Relaxed point defects in Pd3Nb (I4/mmm)

Each is one defect in a periodic cell, named by the atoms that it adds and removes. Nearby atoms may have rearranged, and its site needn't be the most stable one. Unless it was free, the lattice is the bulk crystal's, which may come from another functional.

One Nb vacancy (Nb15Pd48), relaxed in r2SCAN:
63
Lattice="7.8015 7.8015 0 0 -7.8015 8.0268 15.6029 -15.6029 16.0536" pbc="T T T"
Pd 3.901 3.901 0
Pd 1.954 0 1.976
Pd 7.801 5.848 1.976
Nb 3.901 -3.901 4.013
Pd 5.854 -1.947 4.013
Nb 7.801 0 4.013
Pd 5.854 1.947 4.013
Pd 9.749 1.947 4.013
Pd 0 -5.852 6.022
Pd 3.901 -5.85 6.019
Pd 1.951 -3.901 6.019
Pd 5.85 -3.901 6.019
Pd 3.901 -1.951 6.019
Pd 7.801 -1.95 6.022
Pd 5.852 0 6.022
Pd 9.751 0 6.022
Pd 3.901 -7.801 8.027
Nb 5.857 -5.857 8.006
Pd 7.801 -3.901 8.027
Pd 11.702 -3.901 8.027
Nb 9.746 -1.945 8.048
Pd 3.901 -9.753 10.035
Pd 5.852 -7.801 10.031
Pd 9.751 -7.801 10.031
Pd 7.801 -5.852 10.031
Pd 11.702 -5.85 10.035
Pd 9.753 -3.901 10.035
Pd 13.652 -3.901 10.035
Pd 15.603 -1.95 10.031
Nb 11.702 -11.702 12.04
Pd 9.749 -9.749 12.04
Pd 13.675 -9.73 12.04
Nb 11.732 -7.801 12.04
Pd 13.675 -5.873 12.04
Pd 17.531 -5.873 12.04
Nb 15.603 -3.931 12.04
Pd 11.702 -13.652 14.046
Pd 9.753 -11.702 14.046
Pd 13.652 -11.702 14.046
Pd 11.702 -9.753 14.046
Pd 7.801 -13.649 14.077
Pd 15.603 -9.755 14.077
Pd 13.649 -7.801 14.077
Pd 17.557 -7.801 14.077
Nb 9.746 -13.658 16.032
Nb 13.658 -9.746 16.032
Nb 17.548 -9.746 16.032
Pd 15.603 -7.801 16.044
Pd 11.702 -15.603 16.054
Pd 15.603 -15.603 16.063
Nb 13.658 -13.658 16.075
Nb 17.548 -13.658 16.075
Pd 15.603 -11.702 16.054
Nb 21.46 -9.746 16.075
Pd 13.649 -15.603 18.03
Pd 15.603 -13.649 18.03
Pd 11.702 -17.554 18.061
Pd 19.504 -13.652 18.061
Pd 17.554 -11.702 18.061
Pd 21.453 -11.702 18.061
Nb 15.603 -19.474 20.067
Pd 17.531 -17.531 20.067
Nb 19.474 -15.603 20.067

One Pd vacancy (Nb16Pd47), relaxed in r2SCAN:
63
Lattice="7.8015 7.8015 0 0 -7.8015 8.0268 15.6029 -15.6029 16.0536" pbc="T T T"
Nb 1.926 1.926 0
Pd 3.901 3.901 0
Nb 5.876 5.876 0
Pd 1.919 0 1.962
Pd 3.899 1.947 2.006
Pd 5.855 3.902 2.006
Pd 7.801 5.883 1.962
Nb 0 -3.901 4.013
Nb 3.901 -3.901 4.013
Pd 5.856 -1.946 4.019
Nb 3.901 0 4.013
Nb 7.801 0 4.034
Pd 5.856 1.946 4.019
Pd 9.747 1.946 4.019
Pd 5.855 -3.899 6.021
Pd 11.7 1.947 6.021
Pd 7.801 -1.919 6.064
Pd 9.72 0 6.064
Pd 3.899 -7.801 8.027
Pd 7.801 -7.801 8.027
Nb 5.85 -5.85 8.027
Nb 9.753 -5.85 8.027
Pd 7.801 -3.899 8.027
Pd 11.702 -3.901 8.027
Nb 13.651 -1.952 8.027
Nb 9.727 -1.926 8.027
Pd 7.801 -9.751 10.034
Pd 3.899 -9.748 10.033
Pd 5.852 -7.801 10.034
Pd 9.751 -7.801 10.034
Pd 7.801 -5.852 10.034
Pd 11.704 -5.855 10.033
Pd 9.748 -3.899 10.033
Pd 13.656 -3.902 10.033
Nb 7.801 -11.702 12.04
Nb 11.702 -11.702 12.04
Pd 9.747 -9.747 12.046
Nb 11.702 -7.801 12.04
Pd 13.657 -5.856 12.034
Pd 9.748 -11.7 14.047
Pd 13.656 -11.704 14.047
Pd 15.603 -9.751 14.046
Pd 11.7 -9.748 14.047
Pd 13.653 -7.801 14.046
Pd 17.553 -7.801 14.046
Pd 15.603 -5.852 14.046
Pd 19.505 -5.855 14.047
Pd 11.704 -15.603 16.054
Nb 13.677 -13.677 16.054
Pd 15.603 -11.704 16.054
Nb 17.555 -9.753 16.054
Pd 13.684 -15.603 18.016
Pd 15.603 -13.684 18.016
Pd 11.704 -17.55 18.06
Pd 17.55 -11.704 18.06
Nb 15.603 -15.603 20.047
Pd 13.657 -17.549 20.061
Pd 17.549 -17.549 20.061
Pd 17.549 -13.657 20.061
Pd 15.603 -21.486 22.118
Pd 17.55 -19.505 22.074
Pd 19.505 -17.55 22.074
Pd 21.486 -15.603 22.118
